Relaxed structures: Fm-3m MgO(100) on P42/mnm MnO2(100)

3 cells of MgO(100) on 2 of MnO2(100), with [011] along [001]; the film is strained by −1.3% and −3.3% in the plane and +1.5% along its normal. The learned potential PET-MAD placed the film on the substrate, for up to three pairs of terminations. DFT then relaxed up to 6 Å on each side of the interface, with the rest of the substrate held and the rest of the film rigid, and the same atoms of each slab alone.

The interface (27 Mg, 20 Mn and 67 O atoms), relaxed in r2SCAN+rVV10:
114
Lattice="2.8625 0 0 0 8.7615 0 0 0 56" pbc="T T F"
O 2.86 2.79 7.486
O 2.86 7.171 7.486
Mn 1.429 2.264 8.46
Mn 1.429 6.645 8.46
O 0.002 1.186 9.231
O 0.002 5.567 9.231
O 1.431 3.455 9.855
O 1.431 7.836 9.855
Mn 0 4.377 10.668
Mn 0 8.758 10.668
O 1.432 0.852 11.514
O 1.432 5.233 11.514
O 0 3.041 12.025
O 0 7.422 12.025
Mn 1.431 2.19 12.88
Mn 1.431 6.571 12.88
O 0 1.333 13.737
O 0 5.714 13.737
O 1.431 3.524 14.214
O 1.431 7.905 14.214
Mn 0 0 15.071
Mn 0 4.381 15.071
O 1.431 0.857 15.928
O 1.431 5.238 15.928
O 0 3.047 16.404
O 0 7.428 16.404
Mn 1.431 2.19 17.261
Mn 1.431 6.571 17.261
O 0 1.333 18.118
O 0 5.714 18.118
O 1.431 3.524 18.595
O 1.431 7.905 18.595
Mn 0 0 19.452
Mn 0 4.381 19.452
O 1.431 0.857 20.308
O 1.431 5.238 20.308
O 0 3.047 20.785
O 0 7.428 20.785
Mn 1.431 2.19 21.642
Mn 1.431 6.571 21.642
O 0 1.333 22.499
O 0 5.714 22.499
O 1.431 3.524 22.976
O 1.431 7.905 22.976
Mn 0 0 23.832
Mn 0 4.381 23.832
O 1.431 0.862 24.706
O 1.431 5.237 24.662
O 2.862 7.421 25.186
O 2.862 3.067 25.255
Mn 1.431 6.556 26.009
Mn 1.43 2.193 26.092
O 2.862 5.628 26.827
O 2.862 1.29 26.94
O 1.43 7.753 27.404
O 1.431 3.413 27.547
Mn 2.862 4.492 28.217
Mn 2.861 8.717 28.196
O 1.43 5.237 29.096
O 1.43 0.489 29.22
Mg 1.428 5.564 31.219
O 2.859 7.044 31.339
Mg 1.428 8.521 31.326
Mg 1.428 2.621 31.449
O 2.859 4.066 31.352
O 2.859 1.202 31.51
Mg 2.859 4.118 33.519
O 1.428 5.561 33.519
Mg 2.859 7.016 33.48
Mg 2.859 1.17 33.564
O 1.428 2.654 33.573
O 1.428 8.47 33.561
O 2.859 1.178 35.692
Mg 1.428 2.646 35.679
O 2.859 4.106 35.687
Mg 1.428 5.565 35.666
O 2.859 7.016 35.687
Mg 1.428 8.47 35.674
Mg 2.859 1.179 37.814
O 1.428 2.64 37.814
Mg 2.859 4.1 37.814
O 1.428 5.56 37.814
Mg 2.859 7.02 37.814
O 1.428 8.481 37.814
O 2.859 1.179 39.938
Mg 1.428 2.64 39.938
O 2.859 4.1 39.938
Mg 1.428 5.56 39.938
O 2.859 7.02 39.938
Mg 1.428 8.481 39.938
Mg 2.859 1.179 42.063
O 1.428 2.64 42.063
Mg 2.859 4.1 42.063
O 1.428 5.56 42.063
Mg 2.859 7.02 42.063
O 1.428 8.481 42.063
O 2.857 1.179 44.17
Mg 1.426 2.639 44.19
O 2.857 4.1 44.17
Mg 1.426 5.56 44.19
O 2.857 7.02 44.17
Mg 1.426 8.48 44.19
Mg 2.856 1.179 46.31
O 1.425 2.639 46.291
Mg 2.856 4.099 46.31
O 1.425 5.56 46.291
Mg 2.856 7.02 46.31
O 1.425 8.48 46.291
O 2.856 1.179 48.438
Mg 1.425 2.639 48.427
O 2.856 4.099 48.438
Mg 1.425 5.56 48.427
O 2.856 7.02 48.438
Mg 1.425 8.48 48.427

The strained slab of Fm-3m MgO(100) alone (27 Mg and 27 O atoms), relaxed in r2SCAN+rVV10:
54
Lattice="2.8625 0 0 0 8.7615 0 0 0 30.24" pbc="T T F"
O 2.86 1.17 6.582
Mg 1.429 2.63 6.62
O 2.86 4.09 6.582
Mg 1.429 5.551 6.62
O 2.86 7.011 6.582
Mg 1.429 8.471 6.62
Mg 2.86 1.17 8.731
O 1.429 2.63 8.738
Mg 2.86 4.09 8.731
O 1.429 5.551 8.738
Mg 2.86 7.011 8.731
O 1.429 8.471 8.738
O 2.86 1.17 10.866
Mg 1.429 2.63 10.866
O 2.86 4.09 10.866
Mg 1.429 5.551 10.866
O 2.86 7.011 10.866
Mg 1.429 8.471 10.866
Mg 2.86 1.17 12.996
O 1.429 2.63 12.996
Mg 2.86 4.09 12.996
O 1.429 5.551 12.996
Mg 2.86 7.011 12.996
O 1.429 8.471 12.996
O 2.86 1.17 15.12
Mg 1.429 2.63 15.12
O 2.86 4.09 15.12
Mg 1.429 5.551 15.12
O 2.86 7.011 15.12
Mg 1.429 8.471 15.12
Mg 2.86 1.17 17.244
O 1.429 2.63 17.244
Mg 2.86 4.09 17.244
O 1.429 5.551 17.244
Mg 2.86 7.011 17.244
O 1.429 8.471 17.244
O 2.859 1.17 19.352
Mg 1.428 2.63 19.372
O 2.859 4.09 19.352
Mg 1.428 5.55 19.372
O 2.859 7.011 19.352
Mg 1.428 8.471 19.372
Mg 2.858 1.169 21.492
O 1.426 2.63 21.473
Mg 2.858 4.09 21.492
O 1.426 5.55 21.473
Mg 2.858 7.011 21.492
O 1.426 8.471 21.473
O 2.858 1.17 23.62
Mg 1.426 2.63 23.608
O 2.858 4.09 23.62
Mg 1.426 5.55 23.608
O 2.858 7.011 23.62
Mg 1.426 8.471 23.608
